Relaxed structures: ScRu3Sn2

One point defect at a time was put into ScRu3Sn2: Ru vacancy (next to 6 Ru, 1 Sc and 7 Sn); Sc-on-Sn antisite (site 1 of 3); Sn vacancy (site 2 of 3). The perfect cell has 36 atoms. Its lattice was held, and the atoms relaxed.

A neutral Ru vacancy (next to 6 Ru, 1 Sc and 7 Sn) in ScRu3Sn2 (P-3m1), 36-atom cell, relaxed in r2SCAN:
{"group": "P31m", "cell": {"a": 7.821, "c": 11.042}, "sites": [["Ru", "1a", 0, 0, 0.9194], ["Ru", "2b", "1/3", "2/3", 0.4237], ["Ru", "2b", "1/3", "2/3", 0.9177], ["Ru", "3c", 0, 0.3303, 0.0822], ["Ru", "3c", 0, 0.3317, 0.5771], ["Ru", "3c", 0, 0.6665, 0.2565], ["Ru", "3c", 0, 0.668, 0.7429], ["Sc", "1a", 0, 0, 0.1683], ["Sc", "2b", "1/3", "2/3", 0.1664], ["Sc", "3c", 0, 0.333, 0.8335], ["Sn", "1a", 0, 0, 0.6754], ["Sn", "2b", "1/3", "2/3", 0.6749], ["Sn", "3c", 0, 0.333, 0.3254], ["Sn", "3c", 0, 0.6652, 0.9996], ["Sn", "3c", 0, 0.6697, 0.4988]]}

A neutral Ru vacancy (next to 6 Ru, 1 Sc and 7 Sn) in ScRu3Sn2 (P-3m1), 36-atom cell, relaxed in PBEsol:
{"group": "P31m", "cell": {"a": 7.781, "c": 10.983}, "sites": [["Ru", "1a", 0, 0, 0.9201], ["Ru", "2b", "1/3", "2/3", 0.4239], ["Ru", "2b", "1/3", "2/3", 0.9183], ["Ru", "3c", 0, 0.33, 0.0818], ["Ru", "3c", 0, 0.3326, 0.5773], ["Ru", "3c", 0, 0.6659, 0.2557], ["Ru", "3c", 0, 0.668, 0.7432], ["Sc", "1a", 0, 0, 0.1694], ["Sc", "2b", "1/3", "2/3", 0.1665], ["Sc", "3c", 0, 0.3329, 0.8335], ["Sn", "1a", 0, 0, 0.6752], ["Sn", "2b", "1/3", "2/3", 0.6752], ["Sn", "3c", 0, 0.3323, 0.3254], ["Sn", "3c", 0, 0.6651, 0.9996], ["Sn", "3c", 0, 0.6715, 0.4984]]}

A neutral Sc-on-Sn antisite (site 1 of 3) in ScRu3Sn2 (P-3m1), 36-atom cell, relaxed in r2SCAN:
{"group": "P-31m", "cell": {"a": 7.821, "c": 11.042}, "sites": [["Ru", "2e", 0, 0, 0.2561], ["Ru", "4h", "1/3", "2/3", 0.2568], ["Ru", "6k", 0, 0.3324, 0.9182], ["Ru", "6k", 0, 0.334, 0.4238], ["Sc", "1a", 0, 0, 0], ["Sc", "6k", 0, 0.3368, 0.1675], ["Sn", "1b", 0, 0, 0.5], ["Sn", "2c", "1/3", "2/3", 0], ["Sn", "2d", "1/3", "2/3", 0.5], ["Sn", "6k", 0, 0.3316, 0.6757]]}

A neutral Sc-on-Sn antisite (site 1 of 3) in ScRu3Sn2 (P-3m1), 36-atom cell, relaxed in PBEsol:
{"group": "P-31m", "cell": {"a": 7.781, "c": 10.983}, "sites": [["Ru", "2e", 0, 0, 0.2552], ["Ru", "4h", "1/3", "2/3", 0.2561], ["Ru", "6k", 0, 0.3319, 0.9188], ["Ru", "6k", 0, 0.334, 0.4237], ["Sc", "1a", 0, 0, 0], ["Sc", "6k", 0, 0.3366, 0.1674], ["Sn", "1b", 0, 0, 0.5], ["Sn", "2c", "1/3", "2/3", 0], ["Sn", "2d", "1/3", "2/3", 0.5], ["Sn", "6k", 0, 0.3317, 0.676]]}

A neutral Sn vacancy (site 2 of 3) in ScRu3Sn2 (P-3m1), 36-atom cell, relaxed in r2SCAN:
{"group": "P-31m", "cell": {"a": 7.821, "c": 11.042}, "sites": [["Ru", "2e", 0, 0, 0.2519], ["Ru", "4h", "1/3", "2/3", 0.2558], ["Ru", "6k", 0, 0.3334, 0.9176], ["Ru", "6k", 0, 0.3382, 0.4212], ["Sc", "6k", 0, 0.3359, 0.1677], ["Sn", "1a", 0, 0, 0], ["Sn", "2c", "1/3", "2/3", 0], ["Sn", "2d", "1/3", "2/3", 0.5], ["Sn", "6k", 0, 0.3234, 0.6702]]}

A neutral Sn vacancy (site 2 of 3) in ScRu3Sn2 (P-3m1), 36-atom cell, relaxed in PBEsol:
{"group": "P-31m", "cell": {"a": 7.781, "c": 10.983}, "sites": [["Ru", "2e", 0, 0, 0.2519], ["Ru", "4h", "1/3", "2/3", 0.2553], ["Ru", "6k", 0, 0.3334, 0.9179], ["Ru", "6k", 0, 0.3376, 0.4211], ["Sc", "6k", 0, 0.3356, 0.1678], ["Sn", "1a", 0, 0, 0], ["Sn", "2c", "1/3", "2/3", 0], ["Sn", "2d", "1/3", "2/3", 0.5], ["Sn", "6k", 0, 0.3237, 0.6703]]}
